Relaxed point defects in Si28C28BN8Al7 (P3m1)

Each is one defect in a periodic cell, named by the atoms that it adds and removes. Nearby atoms may have rearranged, and its site needn't be the most stable one. Unless it was free, the lattice is the bulk crystal's, which may come from another functional.

Sc in place of one Si atom (Al21B3C84N24ScSi83, atomic moments summing to 0.6 μB), loosely relaxed in r2SCAN:
216
Lattice="9.2126 5.3189 0 0 10.6378 0 0 0 22.5285" pbc="T T T"
Si 4.645 2.711 0.009
Si 0.007 5.294 0.044
Si 6.151 5.321 0.039
Si 1.539 7.97 0.039
Si 4.597 7.985 0.046
Si 7.703 7.986 0.044
Si 3.046 10.578 0.012
Si 7.668 13.302 0.046
Si 1.533 2.661 0.051
C 6.265 10.568 1.849
C 4.739 3.001 1.875
C 0.023 5.214 1.945
C 6.156 5.276 1.937
C 9.178 5.305 1.898
C 3.066 5.356 1.898
C 1.58 7.986 1.938
C 4.528 8.024 1.944
C 7.779 8.011 1.945
C 2.848 10.356 1.878
C 7.6 13.343 1.943
C 1.492 2.685 1.951
Sc 4.495 11.592 2.356
B 0.004 3.543 2.497
Si 3.07 3.596 2.476
B 6.168 3.608 2.488
Si 1.519 6.198 2.467
Si 4.615 6.227 2.464
Si 7.676 6.223 2.467
B 3.029 8.811 2.484
Si 6.163 8.857 2.457
Si 1.494 11.499 2.475
Si 7.696 11.51 2.457
Si 9.2 14.165 2.463
N 0.002 3.545 4.154
N 6.142 3.563 4.153
N 3.056 8.857 4.154
N 1.523 0.88 4.279
N 3.071 3.561 4.279
N 1.53 6.204 4.276
N 4.606 6.211 4.274
N 7.675 6.211 4.276
N 6.142 8.867 4.273
N 7.676 11.523 4.272
N 9.208 14.182 4.274
N 4.573 11.545 4.424
Al 1.502 2.679 4.82
Al 6.141 5.288 4.827
Al 1.563 7.995 4.828
Al 4.568 8.007 4.817
Al 7.711 8.004 4.823
Al 9.207 10.596 4.823
Al 7.634 13.316 4.817
Al 4.643 2.696 4.857
Al 3.069 5.332 4.886
Al 9.202 5.314 4.886
Al 3.058 10.589 4.855
Al 6.126 10.648 4.881
N 1.46 2.704 6.737
N 0.002 5.227 6.738
N 6.143 5.237 6.741
N 3.07 5.325 6.729
N 9.208 5.318 6.729
N 1.607 8.019 6.742
N 4.525 8.026 6.736
N 7.758 8.023 6.738
N 6.152 10.632 6.736
N 7.595 13.345 6.736
N 4.686 2.729 6.765
N 3.052 10.535 6.764
Al 1.508 0.873 7.419
Si 0.001 3.546 7.396
Al 3.069 3.577 7.419
Si 6.144 3.555 7.406
Al 1.553 6.193 7.414
Al 4.585 6.198 7.413
Al 7.697 6.197 7.413
Si 3.065 8.859 7.406
Al 6.142 8.89 7.412
Al 4.627 11.513 7.393
Al 7.656 11.512 7.412
Al 9.208 14.207 7.413
C 0.002 3.546 9.271
C 6.147 3.549 9.278
C 3.072 8.86 9.278
C 1.535 0.887 9.369
C 3.071 3.547 9.369
C 1.537 6.204 9.366
C 4.608 6.205 9.365
C 7.679 6.206 9.366
C 0.002 8.865 9.365
C 6.143 8.863 9.365
C 4.608 11.524 9.357
C 7.68 11.525 9.365
Si 1.547 2.654 9.962
Si 0.003 5.329 9.959
Si 3.073 5.319 9.977
Si 6.145 5.331 9.962
Si 1.527 7.971 9.962
Si 4.619 7.971 9.962
Si 7.67 7.972 9.959
Si 0.002 10.637 9.977
Si 3.074 10.648 9.957
Si 6.143 10.638 9.971
Si 4.599 13.29 9.957
Si 7.691 13.291 9.962
C 1.532 2.662 11.861
C 0.003 5.309 11.859
C 3.075 5.318 11.873
C 6.145 5.31 11.861
C 1.545 7.981 11.861
C 4.603 7.981 11.861
C 7.688 7.982 11.859
C 0.004 10.636 11.873
C 3.075 10.629 11.859
C 6.145 10.637 11.87
C 4.617 13.299 11.859
C 7.675 13.3 11.861
Si 0.003 3.545 12.488
Si 3.074 3.547 12.478
Si 1.54 6.203 12.477
Si 4.608 6.203 12.479
Si 7.682 6.204 12.477
Si 0.003 8.866 12.479
Si 3.073 8.864 12.487
Si 6.145 8.866 12.477
Si 1.537 11.522 12.478
Si 4.611 11.523 12.477
Si 7.678 11.522 12.477
Si 6.144 14.183 12.487
C 0.004 3.545 14.378
C 3.075 3.542 14.372
C 1.538 6.204 14.371
C 4.612 6.205 14.373
C 7.68 6.205 14.371
C 0.004 8.862 14.373
C 3.075 8.864 14.377
C 6.145 8.862 14.372
C 1.541 11.524 14.372
C 4.609 11.524 14.372
C 7.682 11.523 14.371
C 6.145 14.182 14.377
Si 0.003 1.77 14.999
Si 1.54 4.431 14.999
Si 4.609 4.431 14.999
Si 0.003 7.09 14.998
Si 3.073 7.09 14.998
Si 6.146 7.091 14.998
Si 1.538 9.751 14.999
Si 4.61 9.751 14.999
Si 7.679 9.751 14.999
Si 3.075 12.409 15
Si 6.145 12.408 14.999
Si 7.681 15.07 14.998
C 0.005 1.77 16.896
C 1.542 4.43 16.896
C 4.609 4.431 16.898
C 0.005 7.089 16.894
C 3.074 7.089 16.895
C 6.147 7.091 16.895
C 7.681 9.75 16.896
C 1.538 9.751 16.898
C 4.611 9.75 16.897
C 3.076 12.409 16.898
C 6.146 12.408 16.897
C 7.682 15.07 16.895
Si 0.007 3.543 17.517
Si 3.076 3.541 17.524
Si 1.54 6.203 17.522
Si 4.613 6.207 17.519
Si 7.682 6.204 17.523
Si 0.003 8.86 17.519
Si 3.076 8.862 17.516
Si 6.147 8.861 17.521
Si 1.542 11.524 17.524
Si 4.611 11.523 17.522
Si 7.684 11.523 17.521
Si 6.148 14.182 17.516
C 0.011 3.54 19.409
C 3.078 3.538 19.426
C 1.539 6.202 19.422
C 4.614 6.213 19.414
C 7.682 6.205 19.422
C 3.075 8.864 19.411
C 6.149 8.862 19.418
C 1.546 11.522 19.426
C 4.613 11.522 19.422
C 7.684 11.521 19.417
C 6.145 14.182 19.411
C 9.211 14.175 19.414
Si 0.007 1.773 20.038
Si 1.54 4.427 20.038
Si 4.613 4.44 20.02
Si 3.074 7.095 20.034
Si 1.533 9.742 20.021
Si 4.611 9.747 20.035
Si 7.69 9.745 20.028
Si 6.149 12.41 20.034
Si 7.677 15.067 20.034
Si 0.002 7.086 20.054
Si 6.148 7.095 20.054
Si 3.083 12.404 20.061
C 0.012 1.77 21.928
C 1.545 4.424 21.928
C 7.671 4.428 21.922
C 4.613 4.465 21.901
C 3.072 7.1 21.922
C 1.512 9.73 21.901
C 4.612 9.746 21.925
C 7.7 9.739 21.903
C 6.15 12.41 21.924
C 6.15 7.101 21.958
C 3.09 12.4 21.99
C 9.21 12.4 21.957
Si 3.071 5.331 22.524
Si 9.203 5.313 22.524
Si 6.17 10.622 22.526

Sc in place of one Si atom (Al21B3C84N24ScSi83, charge +1, atomic moments summing to 1.3 μB), loosely relaxed in r2SCAN:
216
Lattice="9.2126 5.3189 0 0 10.6378 0 0 0 22.5285" pbc="T T T"
Si 4.644 2.711 0.011
Si 0.003 5.294 0.046
Si 6.148 5.32 0.04
Si 9.201 5.314 -0.002
Si 1.537 7.972 0.041
Si 4.596 7.985 0.048
Si 7.7 7.987 0.046
Si 3.044 10.578 0.013
Si 6.167 10.623 -0.001
Si 7.666 13.302 0.048
Si 1.53 2.662 0.054
C 6.259 10.57 1.849
C 4.739 2.999 1.875
C 0.019 5.214 1.945
C 6.154 5.277 1.937
C 9.176 5.307 1.898
C 3.063 5.357 1.898
C 1.577 7.986 1.937
C 4.525 8.024 1.943
C 7.777 8.013 1.945
C 2.846 10.354 1.877
C 7.598 13.344 1.943
C 1.492 2.684 1.951
Sc 4.49 11.593 2.354
Si 1.492 0.862 2.473
Si 3.069 3.596 2.474
B 6.166 3.609 2.484
Si 1.516 6.199 2.466
Si 4.613 6.227 2.461
Si 7.673 6.225 2.466
B 3.026 8.812 2.483
Si 6.159 8.858 2.454
B 9.21 8.865 2.497
Si 7.691 11.512 2.454
Si 9.198 14.167 2.461
N 6.139 3.564 4.15
N 3.053 8.858 4.15
N 9.211 8.865 4.151
N 1.519 0.881 4.277
N 3.067 3.562 4.277
N 1.527 6.206 4.275
N 4.603 6.212 4.272
N 7.672 6.212 4.275
N 6.139 8.868 4.27
N 7.673 11.525 4.27
N 9.205 14.183 4.272
N 4.569 11.546 4.423
Al 1.499 2.68 4.812
Al 4.64 2.698 4.85
Al 6.138 5.288 4.821
Al 1.56 7.996 4.82
Al 4.565 8.008 4.808
Al 7.707 8.005 4.816
Al 3.054 10.589 4.848
Al 9.204 10.598 4.816
Al 7.631 13.317 4.809
Al 3.066 5.332 4.88
Al 9.199 5.316 4.88
Al 6.122 10.649 4.875
N 1.456 2.705 6.733
N 6.14 5.238 6.738
N 3.066 5.326 6.726
N 9.204 5.319 6.726
N 1.604 8.02 6.738
N 4.521 8.027 6.732
N 7.754 8.024 6.734
N 9.211 10.548 6.734
N 6.149 10.634 6.733
N 7.592 13.346 6.733
N 4.682 2.729 6.761
N 3.049 10.537 6.76
Al 1.505 0.874 7.408
Al 3.066 3.578 7.408
Si 6.14 3.556 7.394
Al 1.549 6.195 7.403
Al 4.582 6.2 7.402
Al 7.693 6.199 7.403
Si 3.062 8.861 7.394
Al 6.138 8.891 7.401
Si 9.209 8.866 7.385
Al 4.623 11.514 7.382
Al 7.653 11.514 7.401
Al 9.205 14.207 7.402
C 6.142 3.55 9.271
C 3.067 8.862 9.271
C 9.21 8.866 9.265
C 1.53 0.889 9.363
C 3.066 3.549 9.363
C 1.532 6.206 9.36
C 4.603 6.206 9.36
C 7.675 6.207 9.36
C 6.139 8.864 9.359
C 4.603 11.526 9.352
C 7.676 11.527 9.359
C 9.21 14.186 9.36
Si 1.539 2.657 9.955
Si 4.593 2.656 9.95
Si 3.066 5.322 9.97
Si 6.138 5.333 9.955
Si 9.207 5.321 9.97
Si 1.521 7.974 9.955
Si 4.611 7.974 9.955
Si 7.664 7.975 9.953
Si 6.136 10.641 9.965
Si 3.067 10.651 9.95
Si 9.208 10.65 9.953
Si 7.682 13.295 9.955
C 0.001 -0.001 11.868
C 1.529 2.664 11.856
C 0.001 5.31 11.854
C 3.072 5.319 11.868
C 6.142 5.311 11.856
C 1.543 7.982 11.855
C 4.601 7.982 11.855
C 7.685 7.983 11.854
C 3.072 10.63 11.853
C 6.142 10.638 11.865
C 4.614 13.3 11.853
C 7.672 13.301 11.855
Si 0.004 3.544 12.489
Si 3.076 3.545 12.479
Si 1.541 6.202 12.479
Si 4.61 6.202 12.48
Si 7.683 6.203 12.479
Si 0.005 8.864 12.48
Si 3.076 8.863 12.487
Si 6.147 8.865 12.478
Si 1.539 11.521 12.478
Si 4.612 11.522 12.478
Si 7.68 11.521 12.478
Si 6.146 14.181 12.487
C 0.001 3.545 14.376
C 3.072 3.543 14.37
C 6.142 3.545 14.374
C 1.535 6.205 14.369
C 4.608 6.206 14.37
C 7.677 6.206 14.369
C 0.001 8.862 14.37
C 3.072 8.865 14.374
C 6.143 8.863 14.368
C 1.538 11.524 14.369
C 4.606 11.524 14.369
C 7.679 11.524 14.368
Si 0.004 1.769 15.004
Si 1.541 4.431 15.004
Si 4.609 4.431 15.004
Si 0.004 7.089 15.003
Si 3.074 7.089 15.002
Si 6.146 7.09 15.003
Si 1.538 9.75 15.004
Si 4.611 9.75 15.003
Si 7.68 9.749 15.004
Si 3.075 12.408 15.004
Si 6.146 12.408 15.003
Si 7.681 15.069 15.002
C 0.003 1.769 16.896
C 1.54 4.431 16.896
C 4.607 4.432 16.897
C 7.679 4.432 16.894
C 0.002 7.089 16.894
C 3.072 7.09 16.894
C 6.145 7.091 16.894
C 7.679 9.749 16.896
C 1.536 9.75 16.897
C 4.609 9.75 16.895
C 3.074 12.409 16.896
C 6.144 12.408 16.895
Si 0.003 3.543 17.523
Si 3.072 3.542 17.53
Si 1.535 6.204 17.529
Si 4.608 6.209 17.524
Si 7.677 6.205 17.529
Si 3.072 8.864 17.522
Si 6.143 8.863 17.527
Si 1.539 11.525 17.53
Si 4.607 11.524 17.529
Si 7.679 11.524 17.527
Si 6.143 14.183 17.522
Si 9.21 14.18 17.524
C 0.008 3.541 19.41
C 3.076 3.539 19.426
C 1.537 6.203 19.423
C 4.611 6.213 19.414
C 7.68 6.205 19.423
C 3.072 8.864 19.411
C 6.146 8.861 19.418
C 1.544 11.523 19.426
C 4.61 11.522 19.423
C 7.682 11.522 19.417
C 6.143 14.182 19.411
C 9.208 14.175 19.414
Si 0.006 1.773 20.043
Si 1.539 4.427 20.043
Si 4.612 4.44 20.024
Si 3.073 7.094 20.039
Si 1.531 9.742 20.024
Si 4.61 9.746 20.038
Si 7.688 9.745 20.031
Si 6.148 12.41 20.038
Si 7.676 15.067 20.038
Si 0.001 7.086 20.059
Si 6.147 7.094 20.059
Si 3.082 12.404 20.066
C 0.01 1.77 21.929
C 1.542 4.425 21.929
C 7.669 4.428 21.922
C 4.61 4.464 21.9
C 3.07 7.1 21.923
C 1.51 9.731 21.9
C 4.609 9.746 21.924
C 7.696 9.74 21.902
C 6.148 12.411 21.924
C 6.148 7.1 21.958
C 3.087 12.401 21.99
C 9.208 12.4 21.958
Si 3.069 5.331 22.526

Sc in place of one Si atom (Al21B3C84N24ScSi83, charge -1), loosely relaxed in r2SCAN:
216
Lattice="9.2126 5.3189 0 0 10.6378 0 0 0 22.5285" pbc="T T T"
Si 0.009 5.294 0.044
Si 3.075 5.33 0.002
Si 6.142 5.318 0.043
Si 1.536 7.978 0.043
Si 4.595 7.993 0.049
Si 7.703 7.984 0.043
Si 7.659 13.301 0.049
Si 9.206 15.948 0.002
Si 1.533 2.661 0.054
Si 4.627 2.708 0.052
Si 3.039 10.598 0.052
C 6.32 10.535 1.831
C 4.702 2.926 1.892
C 0.038 5.213 1.944
C 6.152 5.277 1.941
C 9.174 5.307 1.904
C 3.063 5.359 1.905
C 1.578 7.991 1.941
C 4.526 8.032 1.945
C 7.787 7.998 1.944
C 2.887 10.421 1.89
C 7.595 13.337 1.944
C 1.482 2.691 1.95
Si 6.177 8.845 2.448
Sc 4.59 11.533 2.438
Si 7.714 11.503 2.447
B 0.014 3.537 2.482
Si 3.09 3.581 2.451
B 6.129 3.604 2.471
Si 1.525 6.207 2.458
Si 4.611 6.228 2.457
Si 7.671 6.213 2.458
B 3.017 8.845 2.463
Si 1.515 11.49 2.45
Si 9.197 14.169 2.456
N 0.002 3.544 4.152
N 6.135 3.562 4.15
N 3.055 8.863 4.156
N 1.522 0.88 4.276
N 3.069 3.562 4.277
N 1.531 6.208 4.276
N 4.604 6.214 4.275
N 7.674 6.208 4.277
N 6.147 8.864 4.273
N 7.68 11.52 4.273
N 9.205 14.181 4.274
N 4.591 11.534 4.504
Al 1.506 2.677 4.799
Al 4.637 2.699 4.847
Al 0.001 5.276 4.811
Al 6.139 5.286 4.813
Al 1.563 7.998 4.814
Al 4.566 8.011 4.803
Al 7.715 7.999 4.811
Al 3.053 10.591 4.848
Al 7.629 13.316 4.8
Al 3.069 5.328 4.874
Al 9.205 5.317 4.873
Al 6.145 10.636 4.903
N 1.46 2.703 6.732
N 0.005 5.227 6.735
N 6.143 5.238 6.738
N 3.07 5.325 6.726
N 9.206 5.317 6.726
N 1.606 8.017 6.74
N 4.526 8.027 6.734
N 7.759 8.021 6.735
N 7.595 13.344 6.732
N 4.685 2.736 6.767
N 3.045 10.532 6.768
N 6.166 10.624 6.754
Al 1.508 0.873 7.411
Si 0.003 3.544 7.387
Al 3.069 3.577 7.41
Si 6.143 3.555 7.398
Al 1.554 6.193 7.405
Al 4.585 6.198 7.403
Al 7.697 6.195 7.405
Si 3.064 8.86 7.398
Al 6.144 8.882 7.412
Al 4.627 11.513 7.369
Al 7.663 11.514 7.411
Al 9.208 14.206 7.403
C 0.001 3.546 9.267
C 6.147 3.549 9.274
C 3.071 8.859 9.274
C 4.607 11.524 9.347
C 1.533 0.888 9.365
C 3.069 3.548 9.365
C 1.537 6.205 9.363
C 4.607 6.204 9.361
C 7.679 6.206 9.362
C 0.002 8.865 9.361
C 6.142 8.861 9.366
C 7.681 11.526 9.365
Si 3.074 10.649 9.95
Si 4.599 13.289 9.949
Si 1.545 2.654 9.957
Si 0.002 5.329 9.956
Si 3.072 5.319 9.972
Si 6.144 5.33 9.957
Si 1.527 7.971 9.957
Si 4.617 7.971 9.958
Si 7.67 7.972 9.956
Si 0.001 10.637 9.972
Si 6.141 10.639 9.964
Si 7.69 13.292 9.957
C 1.531 2.663 11.858
C 0.002 5.309 11.858
C 3.073 5.319 11.87
C 6.144 5.311 11.858
C 1.544 7.981 11.858
C 4.601 7.98 11.859
C 7.687 7.981 11.858
C 0.002 10.636 11.87
C 3.074 10.629 11.854
C 6.143 10.637 11.866
C 4.615 13.3 11.854
C 7.673 13.301 11.858
Si 0.002 3.545 12.487
Si 3.073 3.547 12.476
Si 1.538 6.204 12.476
Si 4.606 6.204 12.478
Si 7.681 6.204 12.476
Si 0.001 8.866 12.477
Si 3.072 8.865 12.485
Si 6.143 8.866 12.475
Si 1.536 11.523 12.475
Si 4.609 11.523 12.474
Si 7.676 11.523 12.474
Si 6.143 14.183 12.484
C 0.003 3.545 14.376
C 3.073 3.544 14.37
C 6.142 3.546 14.374
C 1.535 6.206 14.368
C 4.609 6.206 14.37
C 7.679 6.206 14.369
C 0.002 8.863 14.37
C 3.073 8.864 14.375
C 6.144 8.863 14.368
C 1.54 11.524 14.369
C 4.607 11.524 14.368
C 7.679 11.524 14.368
Si 0.002 1.77 14.999
Si 1.538 4.433 15
Si 4.606 4.433 15
Si 7.678 4.433 14.999
Si 0 7.091 14.998
Si 3.071 7.09 14.999
Si 6.144 7.092 14.999
Si 1.535 9.751 15
Si 4.609 9.752 14.999
Si 7.678 9.751 14.999
Si 3.072 12.41 15
Si 6.142 12.41 14.998
C 0.004 1.77 16.894
C 1.539 4.432 16.894
C 4.607 4.434 16.896
C 7.678 4.433 16.893
C 0 7.089 16.892
C 3.071 7.092 16.893
C 6.145 7.092 16.892
C 1.535 9.75 16.896
C 4.609 9.751 16.894
C 7.679 9.75 16.894
C 3.074 12.41 16.894
C 6.142 12.409 16.894
Si 0.005 3.543 17.518
Si 3.074 3.543 17.527
Si 1.536 6.205 17.525
Si 4.61 6.21 17.522
Si 7.679 6.206 17.525
Si 3.074 8.864 17.522
Si 6.144 8.863 17.525
Si 1.541 11.524 17.527
Si 4.608 11.524 17.528
Si 7.68 11.523 17.525
Si 6.144 14.183 17.521
Si 9.212 14.179 17.522
C 0.01 3.54 19.406
C 3.076 3.543 19.421
C 1.536 6.205 19.42
C 4.61 6.214 19.412
C 7.679 6.205 19.421
C 3.073 8.866 19.412
C 6.145 8.863 19.417
C 1.543 11.523 19.421
C 4.608 11.524 19.422
C 7.679 11.523 19.417
C 6.142 14.183 19.41
C 9.208 14.176 19.411
Si 0.006 1.772 20.041
Si 1.539 4.429 20.042
Si 4.611 4.442 20.031
Si 3.072 7.096 20.04
Si 1.529 9.744 20.03
Si 7.689 9.744 20.029
Si 4.607 9.751 20.046
Si 6.142 12.412 20.046
Si 7.674 15.067 20.04
Si 6.144 7.095 20.059
Si 3.077 12.409 20.071
Si 9.21 12.407 20.059
C 0.01 1.768 21.926
C 1.545 4.426 21.926
C 7.669 4.429 21.924
C 4.611 4.458 21.899
C 3.07 7.102 21.924
C 1.518 9.734 21.898
C 7.702 9.737 21.896
C 4.604 9.752 21.929
C 6.141 12.411 21.929
C 6.147 7.101 21.958
C 3.081 12.406 21.977
C 9.207 12.402 21.957
Si 6.17 10.621 22.524
